Relaxed point defects in C2N9B9 (Pm)

Each is one defect in a periodic cell, named by the atoms that it adds and removes. Nearby atoms may have rearranged, and its site needn't be the most stable one. Unless it was free, the lattice is the bulk crystal's, which may come from another functional.

B in place of one N atom (B82C18N80, charge -1, atomic moments summing to 0.4 μB), loosely relaxed in r2SCAN+rVV10:
180
Lattice="-4.3483 0 9.8028 11.5288 0 3.2431 0 12.4888 0" pbc="T T T"
C 10.103 0.001 3.232
N 7.894 1.249 3.249
C 10.813 1.216 3.23
N 10.104 2.447 3.212
B 8.647 2.473 3.226
N 7.935 3.732 3.219
B 10.813 3.728 3.191
N -0.71 3.76 3.211
B 0.005 5.005 3.226
B 8.648 4.989 3.209
N 10.085 4.981 3.193
N -0.717 6.244 3.211
N 7.931 6.245 3.218
B 10.799 6.243 3.19
B 8.646 7.5 3.226
N 10.083 7.508 3.212
N 7.933 8.758 3.248
B 10.809 8.763 3.235
N 10.104 10.044 3.249
C -0.046 0.001 3.304
N 1.374 0.001 3.32
B 4.297 0 3.302
N 5.738 0.001 3.285
B 8.601 0.001 3.257
C -0.74 1.223 3.28
N 3.571 1.242 3.299
B 2.124 1.253 3.306
B 6.458 1.252 3.272
B 0.012 2.526 3.264
N 1.446 2.514 3.289
B 4.303 2.494 3.287
N 5.745 2.497 3.268
B 6.489 3.738 3.253
B 2.169 3.757 3.276
N 3.605 3.751 3.279
N 1.448 5.001 3.251
B 4.335 4.996 3.272
N 5.774 4.993 3.253
B 2.171 6.245 3.27
N 3.613 6.244 3.273
B 6.493 6.245 3.25
B 0.003 7.482 3.26
N 1.446 7.488 3.277
B 4.331 7.494 3.281
N 5.772 7.497 3.262
N -0.714 8.727 3.279
B 2.167 8.732 3.302
N 3.603 8.739 3.294
B 6.486 8.75 3.267
B 0.009 9.965 3.31
N 1.443 9.974 3.319
B 4.302 9.997 3.299
N 5.744 9.992 3.282
B 8.646 10.018 3.256
B 2.121 11.238 3.319
N 3.568 11.247 3.307
B 6.457 11.239 3.282
N 7.893 11.241 3.266
C -0.74 11.268 3.306
C 10.813 11.277 3.253
N 6.5 3.723 6.407
B 9.383 3.729 6.443
N 8.666 4.979 6.396
B 9.368 6.24 6.442
N 6.494 6.253 6.405
B 7.17 0.001 6.514
C 8.674 -0.001 6.498
B 5.027 1.249 6.515
N 6.463 1.245 6.484
C 9.383 1.216 6.498
N 8.675 2.445 6.462
N 4.313 2.493 6.504
B 7.212 2.472 6.457
N -2.121 3.729 6.468
B 5.06 3.735 6.474
B -1.444 5.006 6.482
N 0.012 5.001 6.546
B 2.904 4.996 6.54
N 4.345 4.991 6.492
B 7.216 4.989 6.485
B 5.063 6.246 6.47
N -2.127 6.278 6.466
B 2.903 7.494 6.546
N 4.342 7.5 6.497
B 7.212 7.497 6.456
N 8.655 7.508 6.463
B 5.056 8.753 6.51
N 6.503 8.757 6.481
B 9.379 8.762 6.508
N 4.314 9.994 6.537
B 7.213 10.016 6.512
N 8.672 10.043 6.514
B 5.029 11.239 6.538
N 6.466 11.24 6.52
C 9.384 11.274 6.525
N 4.308 12.486 6.541
B 2.867 -0.001 6.57
C -2.184 1.209 6.567
B 0.693 1.244 6.599
N 2.141 1.24 6.575
B -1.412 2.509 6.562
N 0.025 2.503 6.603
B 2.873 2.492 6.552
B 0.734 3.756 6.573
N 2.175 3.75 6.559
B 0.737 6.245 6.566
N 2.183 6.245 6.552
B -1.418 7.499 6.562
N 0.027 7.499 6.589
N -2.155 8.74 6.576
B 0.739 8.74 6.596
N 2.176 8.74 6.571
B -1.431 9.968 6.599
N 0.009 9.979 6.608
B 2.872 9.997 6.568
B 0.689 11.238 6.601
N 2.139 11.246 6.582
C -2.186 11.263 6.595
C -1.49 12.484 6.592
N -0.064 12.483 6.608
B 7.188 4.981 9.134
B 7.972 3.653 9.497
B 5.655 4.988 9.514
B 7.957 6.322 9.491
N 7.232 2.395 9.689
B 5.755 2.472 9.726
N 4.981 3.709 9.734
N 4.978 6.266 9.733
B 5.75 7.499 9.732
N 7.2 7.561 9.703
C -2.966 0.001 9.833
B 1.383 0 9.848
C -3.66 1.223 9.808
N 0.647 1.238 9.849
B 3.551 1.249 9.824
N 4.991 1.243 9.789
C 7.929 1.188 9.775
B -0.799 1.25 9.841
B -2.908 2.526 9.789
N -1.476 2.513 9.822
B 1.38 2.488 9.845
N 2.816 2.485 9.843
N 0.681 3.748 9.834
B 3.557 3.727 9.82
N -3.632 3.761 9.756
B -0.753 3.757 9.811
B -2.916 5.006 9.753
N -1.475 5.002 9.785
B 1.41 4.996 9.835
N 2.843 4.993 9.832
N -3.639 6.246 9.756
B -0.751 6.246 9.806
N 0.689 6.249 9.831
B 3.56 6.257 9.82
B -2.917 7.485 9.785
N -1.476 7.49 9.811
B 1.407 7.501 9.843
N 2.841 7.509 9.845
N -3.635 8.73 9.805
B -0.756 8.737 9.838
N 0.679 8.745 9.845
B 3.577 8.753 9.827
N 5.027 8.762 9.798
B 7.928 8.784 9.795
B -2.91 9.966 9.834
B 1.389 9.998 9.846
N 2.832 9.995 9.835
B 5.749 10.019 9.809
N 7.214 10.054 9.815
B 3.552 11.24 9.828
N 4.99 11.24 9.813
C -3.66 11.267 9.836
C 7.931 11.27 9.818
N 2.826 12.487 9.834
B 5.706 12.487 9.801
C 7.215 12.47 9.788
N -1.548 -0.001 9.857
N -1.477 9.979 9.855
B -0.795 11.24 9.854
N 0.653 11.247 9.852

C in place of one B atom (B80C19N81, charge -1), loosely relaxed in r2SCAN+rVV10:
180
Lattice="-4.3483 0 9.8028 11.5288 0 3.2431 0 12.4888 0" pbc="T T T"
B 8.623 0.006 3.229
C 10.127 0.01 3.191
C 10.841 1.219 3.203
N 7.909 1.253 3.234
B 8.665 2.476 3.229
N 10.121 2.453 3.216
B 6.496 3.742 3.241
N 7.945 3.738 3.231
B 10.833 3.73 3.228
B 8.66 4.993 3.234
N 10.098 4.986 3.233
N 7.942 6.25 3.236
B 10.821 6.244 3.234
B 8.661 7.504 3.231
N 10.102 7.507 3.221
N 7.948 8.761 3.234
B 10.828 8.766 3.214
B 8.668 10.021 3.225
N 10.123 10.041 3.2
N 7.909 11.243 3.235
C 10.834 11.275 3.195
C -0.049 0.002 3.265
N 1.37 0.005 3.275
B 4.302 0.006 3.264
N 5.746 0.004 3.26
C -0.745 1.225 3.271
N 3.575 1.249 3.27
B 2.124 1.256 3.267
B 6.47 1.254 3.251
B 0.01 2.526 3.28
N 1.444 2.519 3.299
B 4.309 2.499 3.264
N 5.753 2.501 3.252
N -0.72 3.762 3.274
B 2.169 3.758 3.28
N 3.608 3.757 3.274
B 0.001 5.004 3.27
N 1.444 5.004 3.27
B 4.338 4.999 3.263
N 5.782 4.999 3.256
N -0.726 6.245 3.262
B 2.171 6.247 3.262
N 3.616 6.249 3.272
B 6.501 6.25 3.251
B 0.001 7.486 3.261
N 1.445 7.491 3.259
B 4.337 7.497 3.267
N 5.781 7.502 3.261
N -0.718 8.729 3.259
B 2.169 8.737 3.266
N 3.608 8.743 3.267
B 6.499 8.755 3.254
B 0.01 9.967 3.262
N 1.445 9.979 3.27
B 4.31 10 3.266
N 5.755 9.997 3.261
B 2.124 11.244 3.265
N 3.574 11.25 3.264
B 6.472 11.246 3.256
C -0.744 11.268 3.263
C 8.664 -0.001 6.486
B 5.009 1.247 6.529
N 6.448 1.247 6.512
C 9.377 1.212 6.5
N 8.665 2.445 6.505
B 2.848 2.491 6.55
N 4.295 2.495 6.532
B 7.205 2.468 6.515
B 5.038 3.735 6.529
N 6.488 3.73 6.516
B 9.374 3.724 6.515
B 2.877 4.991 6.546
N 4.322 4.99 6.53
B 7.202 4.986 6.516
N 8.644 4.98 6.511
N -2.184 6.237 6.548
B 0.711 6.239 6.549
N 2.157 6.241 6.542
B 5.043 6.242 6.526
N 6.486 6.243 6.513
B 9.361 6.244 6.509
B -1.459 7.479 6.547
N -0.014 7.484 6.545
B 2.878 7.49 6.54
N 4.323 7.493 6.527
B 7.203 7.5 6.511
N 8.644 7.508 6.504
N -2.176 8.722 6.535
B 0.709 8.729 6.549
N 2.149 8.735 6.541
B 5.039 8.748 6.525
N 6.489 8.755 6.51
B 9.375 8.764 6.501
B -1.45 9.961 6.543
B 2.85 9.992 6.541
N 4.296 9.989 6.528
B 7.206 10.017 6.509
N 8.667 10.042 6.495
N 2.116 11.242 6.544
B 5.01 11.238 6.527
N 6.449 11.237 6.51
C -2.205 11.259 6.537
C 9.377 11.276 6.494
B 2.841 12.487 6.545
N 4.286 12.486 6.531
B 7.158 12.487 6.514
C -2.204 1.218 6.56
B 0.662 1.247 6.566
N 2.115 1.241 6.551
B -1.453 2.514 6.579
N -0.016 2.51 6.578
B 0.705 3.75 6.572
N 2.147 3.748 6.555
N -2.176 3.756 6.562
B -1.457 4.995 6.564
N -0.013 4.998 6.55
N -0.013 9.972 6.553
B 0.664 11.237 6.555
C -1.513 12.48 6.551
N -0.09 12.485 6.566
C -0.741 3.749 9.645
N -1.431 2.57 9.736
C 7.204 12.484 9.745
N -1.53 0.018 9.792
B 1.391 0.009 9.804
N 2.835 0.003 9.801
C -3.619 1.238 9.775
N 4.989 1.248 9.777
C 7.914 1.204 9.768
B -0.785 1.273 9.77
N 0.67 1.251 9.793
B 3.55 1.255 9.798
N 7.207 2.44 9.773
B -2.876 2.528 9.762
B 1.385 2.506 9.794
N 2.832 2.506 9.802
B 5.748 2.467 9.782
B 3.583 3.738 9.798
N 5.033 3.729 9.783
B 7.918 3.715 9.793
N -3.619 3.772 9.781
N 0.662 3.759 9.773
B -2.885 4.997 9.791
N -1.433 4.977 9.773
B 1.414 4.989 9.799
N 2.862 4.986 9.802
B 5.747 4.984 9.786
N 7.187 4.973 9.783
N -3.61 6.241 9.8
B -0.731 6.23 9.804
B 3.584 6.238 9.798
N 5.028 6.239 9.782
B 7.903 6.237 9.786
N 0.714 6.251 9.806
B -2.894 7.486 9.801
N -1.455 7.482 9.81
B 1.428 7.491 9.81
N 2.873 7.495 9.801
B 5.745 7.495 9.779
N 7.187 7.501 9.771
N -3.612 8.728 9.786
B -0.735 8.732 9.814
N 0.704 8.741 9.813
B 3.584 8.748 9.795
N 5.033 8.751 9.774
B 7.915 8.759 9.77
B -2.89 9.969 9.79
N -1.455 9.979 9.809
B 1.398 9.999 9.809
N 2.843 9.992 9.799
B 5.749 10.012 9.773
N 7.205 10.033 9.751
B 3.555 11.241 9.797
N 4.993 11.236 9.774
C -3.638 11.269 9.774
B -0.781 11.251 9.801
N 0.668 11.252 9.805
C 7.914 11.266 9.755
C -2.944 12.485 9.772
B 5.7 12.486 9.778

N in place of one B atom (B80C18N82, charge -2), loosely relaxed in r2SCAN+rVV10:
180
Lattice="-4.3483 0 9.8028 11.5288 0 3.2431 0 12.4888 0" pbc="T T T"
B 10.799 3.733 3.145
C -0.056 0.003 3.248
B 8.603 0.01 3.24
C 10.108 0.007 3.193
C -0.75 1.225 3.233
C 10.822 1.22 3.201
B 0.009 2.527 3.241
B 8.642 2.477 3.239
N 10.097 2.451 3.196
N -0.723 3.761 3.217
B -0.001 5.003 3.238
B 8.632 4.99 3.243
N 10.068 4.989 3.196
N -0.73 6.245 3.228
B 10.799 6.245 3.208
B -0.006 7.485 3.247
N 10.084 7.512 3.225
N -0.727 8.729 3.249
B 10.82 8.767 3.218
B 8.653 10.022 3.237
N 10.112 10.046 3.213
N 7.897 11.244 3.249
C -0.751 11.267 3.25
C 10.83 11.284 3.203
N 1.362 0.002 3.273
B 4.289 0.008 3.306
N 5.732 0 3.317
N 3.563 1.248 3.329
B 2.119 1.255 3.286
B 6.45 1.257 3.346
N 7.889 1.254 3.274
N 1.439 2.515 3.285
B 6.466 3.743 3.331
N 7.92 3.735 3.256
B 2.167 3.759 3.326
N 1.437 5.004 3.273
B 2.167 6.244 3.281
N 3.606 6.247 3.326
B 6.481 6.244 3.35
N 7.924 6.251 3.285
N 1.435 7.489 3.262
B 4.324 7.493 3.307
N 5.766 7.502 3.321
B 8.643 7.503 3.253
B 2.158 8.733 3.271
N 3.595 8.742 3.282
B 6.482 8.753 3.28
N 7.932 8.761 3.257
B 0.003 9.966 3.258
N 1.436 9.978 3.271
B 4.298 9.998 3.277
N 5.742 9.996 3.273
B 2.116 11.243 3.272
N 3.563 11.248 3.279
B 6.457 11.246 3.277
B 4.301 2.503 3.379
N 5.741 2.493 3.442
N 3.59 3.752 3.435
B 4.326 4.99 3.376
N 5.765 5.005 3.441
B -1.436 2.523 6.446
N -2.168 3.752 6.352
N -0.003 5.001 6.441
B 7.155 0.001 6.512
C 8.66 -0.001 6.468
C -2.192 1.217 6.469
N 6.449 1.248 6.524
C 9.373 1.214 6.467
B 0.668 1.25 6.529
N 8.664 2.445 6.468
N -0.004 2.504 6.453
B 7.204 2.47 6.511
N 6.49 3.73 6.535
B 9.373 3.726 6.471
B 0.706 3.752 6.541
B -1.444 4.989 6.456
B 7.201 4.985 6.516
N 8.642 4.981 6.475
N -2.169 6.238 6.469
B 0.716 6.234 6.523
N 6.485 6.242 6.533
B 9.358 6.243 6.481
B -1.449 7.477 6.516
N -0.007 7.485 6.528
B 7.199 7.498 6.518
N 8.64 7.507 6.493
N -2.17 8.723 6.521
B 5.037 8.747 6.543
N 6.488 8.755 6.52
B 9.368 8.763 6.494
B -1.444 9.959 6.541
N 4.297 9.989 6.54
B 7.202 10.017 6.51
N 8.662 10.043 6.49
B 5.009 11.239 6.541
N 6.448 11.238 6.516
C -2.195 11.26 6.519
C 9.373 11.277 6.481
C -1.501 12.484 6.508
N -0.081 12.482 6.537
B 2.844 0.001 6.566
N 2.119 1.24 6.567
B 5.008 1.25 6.561
B 2.849 2.493 6.602
N 4.297 2.496 6.586
N 2.148 3.747 6.604
B 5.039 3.736 6.576
B 2.877 4.989 6.602
N 4.324 4.99 6.589
N 2.161 6.241 6.563
B 5.042 6.239 6.565
B 2.879 7.486 6.565
N 4.324 7.493 6.558
B 0.714 8.728 6.555
N 2.153 8.734 6.551
N -0.009 9.971 6.554
B 2.852 9.992 6.553
B 0.67 11.235 6.555
N 2.12 11.242 6.551
N 4.289 12.487 6.555
N -0.9 3.757 8.918
N -1.507 2.592 9.445
N -1.509 4.949 9.489
B -2.909 2.545 9.636
N -3.668 3.77 9.591
B -2.923 4.997 9.61
N 5.015 1.243 9.719
C 7.932 1.204 9.696
B -0.776 1.36 9.726
N 7.231 2.437 9.678
B 5.773 2.463 9.711
N 5.075 3.727 9.724
B 7.938 3.719 9.655
B 5.771 4.985 9.721
N 7.21 4.979 9.687
N 5.055 6.244 9.737
B 7.921 6.24 9.715
B 5.757 7.497 9.749
N 7.2 7.506 9.733
N 7.21 10.037 9.741
C 7.927 11.268 9.737
B 5.711 12.485 9.738
C 7.217 12.479 9.707
C -2.945 0.015 9.774
N -1.532 0.049 9.784
N 2.835 0.009 9.806
B 1.377 0.051 9.823
C -3.645 1.241 9.778
B 3.567 1.261 9.765
N 2.887 2.5 9.799
B 3.619 3.737 9.79
N 2.917 4.989 9.82
B -0.725 6.138 9.752
N -3.641 6.246 9.753
B 3.604 6.23 9.782
N -1.457 7.442 9.783
B 1.415 7.444 9.834
B -2.895 7.474 9.77
N 2.873 7.484 9.816
N -3.621 8.727 9.777
B -0.745 8.704 9.806
N 0.695 8.721 9.799
B 3.575 8.741 9.795
N 5.035 8.752 9.765
B 7.923 8.761 9.753
B -2.89 9.967 9.789
N -1.456 9.976 9.811
B 1.386 9.994 9.796
N 2.837 9.99 9.796
B 5.746 10.014 9.76
B 3.546 11.246 9.791
N 4.993 11.238 9.759
C -3.642 11.273 9.775
B -0.788 11.268 9.799
N 0.661 11.263 9.791
N 0.672 1.304 9.876
N 0.719 6.186 9.897
B 1.436 2.583 10.129
B 1.465 4.908 10.146
N 0.913 3.748 10.652

N in place of one B atom (B80C18N82, charge +1, atomic moments summing to 0.7 μB), loosely relaxed in r2SCAN+rVV10:
180
Lattice="-4.3483 0 9.8028 11.5288 0 3.2431 0 12.4888 0" pbc="T T T"
N 5.746 0.002 3.248
C 10.128 0.009 3.235
C 10.84 1.224 3.245
B 6.467 1.25 3.248
N 7.907 1.251 3.238
N 10.121 2.446 3.238
N 5.751 2.498 3.232
B 8.656 2.472 3.242
B 6.494 3.739 3.24
N 7.945 3.735 3.232
B 10.812 3.724 3.246
N 3.604 3.753 3.234
N 1.442 5.001 3.245
B 4.336 4.997 3.246
N 5.781 4.995 3.227
B 8.658 4.99 3.242
N 10.103 4.981 3.242
N 3.614 6.245 3.239
B 6.502 6.247 3.241
N 7.946 6.245 3.236
N 5.782 7.497 3.238
B 8.665 7.501 3.247
N 10.111 7.505 3.249
B 6.501 8.752 3.25
N 7.954 8.758 3.244
N 5.757 9.992 3.25
N 10.129 10.047 3.249
N 7.91 11.243 3.245
C -0.051 -0.001 3.279
N 1.37 0 3.288
B 8.616 0.003 3.252
C -0.748 1.221 3.27
B 2.122 1.249 3.276
N 3.573 1.243 3.253
B 0.004 2.525 3.269
N 1.441 2.513 3.265
B 4.306 2.494 3.253
N -0.723 3.761 3.253
B 2.164 3.755 3.26
B -0.004 5.005 3.257
N -0.728 6.245 3.254
B 2.168 6.246 3.257
B 10.82 6.24 3.252
B -0.002 7.486 3.266
N 1.443 7.489 3.26
B 4.338 7.495 3.252
N -0.72 8.729 3.269
B 2.169 8.734 3.273
N 3.609 8.738 3.257
B 10.834 8.764 3.258
B 0.009 9.965 3.283
N 1.444 9.975 3.284
B 4.311 9.996 3.264
B 8.665 10.022 3.251
B 2.124 11.238 3.284
N 3.574 11.245 3.266
B 6.469 11.241 3.254
C -0.747 11.266 3.278
C 10.835 11.28 3.252
B 4.302 12.487 3.264
C -1.51 -0.001 6.544
B 2.841 0 6.52
N 4.284 0 6.508
B 7.154 0.001 6.5
C 8.662 0 6.485
C -2.209 1.221 6.541
B 0.661 1.248 6.533
N 2.11 1.243 6.521
B 5.005 1.25 6.501
N 6.445 1.25 6.491
C 9.374 1.214 6.497
N 8.662 2.445 6.489
B -1.456 2.523 6.532
N -0.02 2.513 6.546
B 2.846 2.493 6.508
N 4.29 2.498 6.496
B 7.2 2.471 6.492
B 5.035 3.738 6.494
N 6.485 3.733 6.488
B 9.369 3.725 6.497
N -2.184 3.76 6.535
B 0.705 3.755 6.519
N 2.143 3.751 6.51
B -1.464 5.004 6.521
N -0.02 5 6.529
B 2.875 4.995 6.502
N 4.318 4.993 6.493
B 7.199 4.989 6.494
N 8.641 4.981 6.494
N -2.188 6.244 6.527
B 0.709 6.245 6.516
N 2.153 6.244 6.509
B 5.041 6.244 6.497
N 6.483 6.245 6.493
B 9.357 6.246 6.501
B -1.461 7.485 6.528
N -0.018 7.488 6.527
B 2.878 7.493 6.51
N 4.321 7.496 6.501
B 7.201 7.502 6.501
N 8.643 7.51 6.501
N -2.181 8.727 6.536
B 0.709 8.733 6.531
N 2.147 8.736 6.521
B 5.037 8.752 6.506
N 6.488 8.757 6.501
B 9.373 8.765 6.509
B -1.452 9.964 6.544
N -0.018 9.974 6.547
B 2.849 9.994 6.521
N 4.293 9.992 6.51
B 7.202 10.019 6.503
N 8.665 10.045 6.501
B 0.665 11.236 6.541
N 2.114 11.245 6.528
B 5.008 11.24 6.508
N 6.447 11.24 6.498
C -2.207 11.267 6.545
C 9.375 11.276 6.503
N -0.091 12.486 6.553
C -2.943 0.002 9.822
N -1.526 0.02 9.83
N 2.831 0.002 9.788
B 5.694 0.004 9.774
C 7.201 0.001 9.759
C -3.622 1.23 9.816
N 0.665 1.24 9.801
C 7.912 1.214 9.768
B -0.761 1.254 9.814
B 3.543 1.253 9.781
N 4.98 1.254 9.769
N 7.2 2.446 9.765
B -2.894 2.545 9.811
B 1.38 2.475 9.791
N 2.812 2.507 9.779
B 5.739 2.472 9.765
N -1.435 2.563 9.809
N 0.641 3.749 9.786
B 3.574 3.737 9.774
N 5.018 3.732 9.766
B 7.908 3.725 9.765
N -3.622 3.759 9.802
N -0.739 3.751 9.773
B -2.906 4.981 9.808
N -1.429 4.95 9.801
B 1.411 5.01 9.788
N 2.842 4.982 9.776
B 5.738 4.987 9.766
N 7.179 4.98 9.767
N -3.6 6.228 9.81
B -0.711 6.238 9.807
N 0.709 6.245 9.794
B 3.58 6.241 9.778
N 5.019 6.24 9.769
B 7.897 6.244 9.767
B -2.894 7.479 9.82
N -1.453 7.463 9.815
B 1.436 7.502 9.796
N 2.869 7.493 9.783
B 5.741 7.499 9.773
N 7.182 7.507 9.773
N -3.607 8.723 9.822
B -0.73 8.726 9.821
N 0.703 8.734 9.805
B 3.588 8.751 9.784
N 5.032 8.756 9.776
B 7.913 8.764 9.776
B -2.884 9.963 9.83
N -1.452 9.972 9.832
B 1.405 9.993 9.804
N 2.844 9.99 9.79
B 5.747 10.019 9.776
N 7.206 10.045 9.774
B -0.773 11.24 9.826
N 0.669 11.244 9.81
B 3.557 11.238 9.787
N 4.991 11.241 9.775
C -3.635 11.269 9.825
C 7.915 11.276 9.773
B 1.398 12.477 9.803

N in place of one B atom (B80C18N82, charge -1, atomic moments summing to 0.7 μB), loosely relaxed in r2SCAN+rVV10:
180
Lattice="-4.3483 0 9.8028 11.5288 0 3.2431 0 12.4888 0" pbc="T T T"
C 10.104 0.002 3.214
C -0.75 1.223 3.246
C 10.816 1.216 3.224
N 10.093 2.442 3.218
B 0.005 2.526 3.248
B 10.786 3.726 3.178
N -0.724 3.761 3.226
B -0.003 5.004 3.24
N 10.07 4.986 3.216
N -0.73 6.245 3.233
B 10.796 6.244 3.225
B -0.004 7.484 3.247
N 10.086 7.512 3.235
N -0.724 8.728 3.249
B 10.824 8.764 3.23
B 8.656 10.02 3.245
N 10.118 10.046 3.227
C 10.827 11.282 3.223
C -0.055 0.001 3.257
N 1.362 0.001 3.275
B 4.288 0.003 3.289
N 5.73 -0.001 3.293
B 8.597 0.001 3.253
N 3.564 1.246 3.299
N 7.889 1.248 3.275
B 2.118 1.253 3.282
B 6.451 1.251 3.313
N 1.436 2.514 3.274
B 4.299 2.5 3.327
B 8.637 2.472 3.256
B 6.472 3.739 3.315
N 7.923 3.733 3.271
B 2.164 3.756 3.292
N 1.436 5.001 3.259
B 4.326 4.991 3.321
B 8.634 4.99 3.256
B 2.164 6.242 3.267
N 3.605 6.244 3.289
B 6.485 6.245 3.312
N 7.927 6.25 3.279
N 1.438 7.488 3.253
B 4.325 7.492 3.282
N 5.767 7.498 3.29
B 8.645 7.503 3.256
B 2.16 8.733 3.265
N 3.597 8.738 3.267
B 6.484 8.75 3.269
N 7.935 8.762 3.255
B 0.003 9.965 3.26
N 1.436 9.976 3.268
B 4.299 9.996 3.27
N 5.743 9.992 3.265
B 2.115 11.24 3.272
N 3.563 11.245 3.272
B 6.454 11.242 3.27
N 7.894 11.237 3.252
C -0.75 11.267 3.256
N 5.74 2.493 3.363
N 3.593 3.752 3.356
N 5.767 4.999 3.361
N -2.165 3.759 6.42
B 7.155 0.001 6.516
C 8.66 0 6.478
C -2.19 1.22 6.488
N 6.45 1.25 6.526
C 9.374 1.214 6.482
B 0.673 1.251 6.528
N 8.664 2.445 6.484
B -1.435 2.526 6.469
N -0.004 2.508 6.474
B 7.204 2.472 6.517
N 6.49 3.732 6.536
B 9.372 3.726 6.482
B 0.712 3.754 6.529
B -1.443 5 6.46
N -0.003 5.003 6.459
B 7.202 4.988 6.52
N 8.642 4.981 6.487
N -2.169 6.244 6.469
B 0.719 6.241 6.514
N 2.163 6.244 6.546
N 6.487 6.245 6.53
B 9.358 6.244 6.488
B -1.447 7.483 6.503
N -0.005 7.488 6.513
B 2.883 7.491 6.55
N 4.326 7.496 6.547
B 7.202 7.501 6.517
N 8.642 7.509 6.496
N -2.167 8.728 6.512
B 0.717 8.732 6.537
N 2.155 8.737 6.539
B 5.04 8.75 6.537
N 6.49 8.757 6.519
B 9.371 8.764 6.497
B -1.44 9.963 6.53
N -0.006 9.975 6.541
B 2.855 9.994 6.544
N 4.299 9.991 6.536
B 7.204 10.019 6.512
N 8.664 10.043 6.494
B 0.673 11.239 6.544
N 2.122 11.244 6.544
B 5.01 11.24 6.538
N 6.449 11.24 6.518
C -2.194 11.264 6.521
C 9.373 11.277 6.49
C -1.498 12.487 6.514
N -0.079 12.487 6.536
B 2.846 0.002 6.556
N 4.29 0 6.551
N 2.122 1.243 6.556
B 5.01 1.251 6.555
B 2.852 2.495 6.581
N 4.298 2.497 6.575
B 5.039 3.738 6.566
N 2.151 3.751 6.58
B 2.881 4.993 6.578
N 4.325 4.993 6.574
B 5.045 6.243 6.554
N -0.898 3.751 9.091
N -1.512 2.569 9.574
N -3.675 3.763 9.645
N -1.512 4.95 9.574
C 7.934 1.21 9.725
B -0.772 1.324 9.737
N 7.229 2.442 9.716
B -2.925 2.545 9.691
B 7.935 3.724 9.702
B -2.936 4.989 9.67
N 7.208 4.982 9.718
B -0.724 6.168 9.731
B 7.92 6.245 9.726
N 7.202 7.509 9.743
C 7.929 11.273 9.748
C 7.219 12.485 9.728
C -2.952 0.011 9.79
N -1.537 0.04 9.799
B 1.383 0.031 9.802
N 2.837 0.005 9.801
C -3.653 1.231 9.795
N 5.017 1.245 9.754
N 0.674 1.285 9.826
B 3.574 1.252 9.797
B 5.769 2.468 9.75
B 3.612 3.738 9.84
N 5.066 3.731 9.772
B 5.768 4.988 9.756
N -3.64 6.241 9.771
N 0.717 6.202 9.821
B 3.608 6.239 9.806
N 5.054 6.247 9.766
N -1.458 7.445 9.773
B -2.899 7.471 9.775
B 1.421 7.461 9.799
N 2.874 7.489 9.804
B 5.76 7.503 9.763
N -3.617 8.724 9.783
B -0.739 8.708 9.792
N 0.699 8.725 9.778
B 3.582 8.745 9.79
N 5.038 8.756 9.774
B 7.927 8.764 9.754
B -2.888 9.963 9.794
N -1.454 9.974 9.804
B 1.393 9.995 9.784
N 2.841 9.991 9.785
B 5.752 10.017 9.768
N 7.217 10.042 9.752
B 3.552 11.243 9.789
N 4.997 11.238 9.769
C -3.644 11.268 9.79
B -0.785 11.26 9.799
N 0.664 11.257 9.782
B 5.712 12.484 9.759
N 2.886 2.493 9.852
N 2.913 4.997 9.863
B 1.429 2.55 10.022
B 1.455 4.939 10.026
N 0.822 3.75 10.368
